Relaxed structures from a DFT study of interstitial O in amorphous Ga2O3

They can include metastable forms and reference structures, such as a clean host or a free molecule. Learned potentials proposed many of the starting structures, and made any amorphous part.

A periodic cell (Ga72O109, charge -2), relaxed in HSE06:
181
Lattice="12.9124 0 0 0 12.9124 0 0 0 12.9124" pbc="T T T"
O 4.737 3.116 0.235
O 4.187 6.914 0.217
Ga 0.271 3.294 0.707
O 0.421 8.871 0.72
Ga 7.93 2.017 0.896
O 11.316 3.376 0.941
O 0.888 1.603 0.956
O 7.495 10.256 0.993
Ga 8.253 11.938 1.017
O 7.04 0.436 1.134
O 9.254 5.129 1.067
Ga 0.927 10.513 1.304
Ga 7.449 5.118 1.362
O 11.487 6.222 1.382
Ga 0.43 6.364 1.379
O 2.712 11.009 1.482
Ga 11.029 0.194 1.584
O 0.139 12.189 1.609
O 1.04 4.592 1.738
Ga 4.092 9.812 1.738
O 10.016 11.55 1.667
Ga 3.723 12.609 1.704
O 9.419 1.357 1.826
O 7.002 3.364 1.798
O 4.531 5.048 1.798
Ga 5.101 3.242 2.083
Ga 4.718 7.014 2.099
O 5.578 8.801 2.222
O 4.849 1.327 2.311
Ga 10.657 4.611 2.267
O 3.14 8.244 2.336
O 6.83 6.475 2.384
O 5.113 11.519 2.364
Ga 0.764 0.807 2.727
Ga 6.345 0.164 2.897
Ga 6.872 9.985 2.862
O 2.6 0.363 2.989
O 11.758 0.954 3.063
O 0.47 7.1 3.084
O 7.804 11.742 3.061
O 0.973 10.017 3.255
Ga 9.509 10.937 3.358
O 9.541 3.603 3.494
Ga 1.75 8.348 3.484
Ga 9.071 1.837 3.601
Ga 0.843 4.27 3.574
O 8.639 9.344 3.587
O 1.143 2.468 3.738
O 11.976 4.837 3.651
O 4.326 3.299 3.837
O 7.299 1.492 3.934
Ga 3.836 1.457 3.99
O 9.791 6.277 3.954
O 4.667 6.553 3.97
Ga 11.791 6.705 4.081
Ga 6.479 6.425 4.175
O 11.137 8.484 4.34
Ga 3.794 4.985 4.49
O 2.029 5.212 4.51
O 10.893 11.285 4.499
O 5.313 0.222 4.586
Ga 1.499 11.197 4.566
O 0.617 12.805 4.609
Ga 9.265 7.928 4.703
O 6.171 10.315 4.655
Ga 11.58 0.19 4.828
Ga 8.994 4.79 4.77
O 7.149 4.852 4.832
O 9.787 0.819 4.935
O 3.206 10.649 5.031
O 7.363 7.68 5.156
Ga 4.836 11.47 5.195
O 2.067 8.099 5.334
Ga 1.194 1.678 5.434
Ga 11.645 9.86 5.435
O 2.982 1.13 5.574
Ga 6.613 1.285 5.708
O 12.256 1.718 5.76
O 12.374 6.475 5.896
O 0.422 10.451 5.89
Ga 6.624 9.116 5.986
O 4.688 5.127 6.158
O 7.739 2.752 6.294
Ga 6.204 4.021 6.341
O 9.845 4.495 6.377
O 9.705 7.385 6.443
Ga 3.181 9.162 6.399
O 5.268 2.348 6.513
Ga 1.126 7 6.5
O 7.591 0.005 6.714
Ga 9.364 0.448 6.692
O 4.97 8.953 6.674
O 1.664 2.711 6.895
Ga 11.164 5.613 7.002
O 5.019 11.99 6.984
O 10.95 12.446 6.956
Ga 3.478 2.066 7.206
O 1.967 5.561 7.209
Ga 11.767 2.44 7.314
O 11.47 9.52 7.255
O 7.599 9.993 7.28
Ga 8.674 3.641 7.587
O 12.244 4.173 7.61
O 9.951 1.967 7.713
O 7.226 4.919 7.657
Ga 3.771 5.654 7.697
Ga 0.508 9.992 7.687
O 2.473 10.338 7.721
Ga 6.648 11.56 7.749
O 3.343 7.631 7.871
O 0.794 8.182 7.925
Ga 10.407 8.175 7.887
Ga 1.213 4.106 7.982
O 3.08 0.567 8.32
O 3.635 3.694 8.292
Ga 3.723 11.584 8.423
O 10.765 6.397 8.641
Ga 11.806 12.627 8.558
O 12.466 1.467 8.726
Ga 4.816 8.638 8.686
O 6.579 8.018 8.883
Ga 6.653 6.067 8.972
O 5.132 10.448 8.987
O 0.055 11.264 9.024
O 4.866 5.826 9.167
Ga 7.808 9.547 9.214
O 9.26 3.782 9.329
O 9.539 8.788 9.327
O 7.61 11.569 9.3
Ga 2.009 7.81 9.381
Ga 9.915 1.799 9.65
O 1.283 3.558 9.68
O 1.359 6.215 9.839
O 10.522 12.889 9.848
O 8.164 1.335 9.863
Ga 9.735 5.482 9.883
Ga 4.339 3.851 9.987
Ga 2.613 0.781 10.102
O 6.159 3.853 10.235
O 8.036 6.186 10.203
O 3.622 8.38 10.243
O 3.252 11.933 10.302
Ga 0.042 2.462 10.448
O 0.834 8.932 10.569
O 3.794 2.066 10.655
Ga 7.299 2.649 10.823
Ga 0.088 10.583 10.78
Ga 7.362 12.638 10.819
O 11.111 2.518 10.88
O 0.996 0.953 11.024
O 8.28 9.795 11.087
Ga 1.569 5.032 11.16
Ga 9.938 8.931 11.205
O 11.148 10.479 11.27
O 3.441 4.774 11.383
O 6.358 1.205 11.546
O 10.424 5.182 11.548
Ga 10.432 12.156 11.528
O 6.091 11.433 11.617
O 6.196 8.229 11.728
Ga 4.252 11.436 11.743
Ga 7.396 6.847 11.826
O 11.3 7.772 11.764
O 0.419 3.747 11.901
Ga 4.332 8.184 11.879
Ga 0.206 8.015 12.036
O 8.731 12.386 12.127
Ga 4.692 1.603 12.188
O 0.891 11.362 12.19
O 8.572 2.828 12.267
Ga 10.335 3.493 12.28
Ga 6.868 9.87 12.252
O 8.914 7.618 12.484
O 1.008 6.435 12.552
Ga 0.448 0.157 12.712
O 11.446 0.304 12.675
O 6.551 5.447 12.66
O 4.272 9.845 12.699
O 3.865 0.062 12.793
Ga 4.594 5.056 12.835
Ga 10.326 6.51 12.899
